Relaxed crystal structures

FeTiCl5 (C2/m), relaxed in r2SCAN+U+rVV10:
{"group": "C2/m", "cell": {"a": 6.198, "b": 17.866, "c": 6.166, "beta": 108.84}, "sites": [["Fe", "4g", 0, 0.197, 0], ["Ti", "4g", 0, 0.4035, 0], ["Cl", "4i", 0.2286, 0.5, 0.2441], ["Cl", "8j", 0.2404, 0.3006, 0.2369], ["Cl", "8j", 0.2596, 0.1045, 0.2333]]}

FeNbCl6 (P-1), relaxed in r2SCAN+U+rVV10:
{"group": "P-1", "cell": {"a": 6.041, "b": 6.077, "c": 6.576, "alpha": 62.89, "beta": 63.46, "gamma": 60.68}, "sites": [["Fe", "1a", 0, 0, 0], ["Nb", "1h", 0.5, 0.5, 0.5], ["Cl", "2i", 0.0938, 0.4163, 0.7462], ["Cl", "2i", 0.2548, 0.9093, 0.2492], ["Cl", "2i", 0.415, 0.7409, 0.7488]]}

Fe2TiCl6 (C2/m), relaxed in r2SCAN+U+rVV10:
{"group": "C2/m", "cell": {"a": 6.332, "b": 10.745, "c": 5.813, "beta": 90.21}, "sites": [["Fe", "4g", 0, 0.3304, 0], ["Ti", "2a", 0, 0, 0], ["Cl", "4i", 0.3402, 0, 0.2361], ["Cl", "8j", 0.169, 0.1707, 0.7601]]}
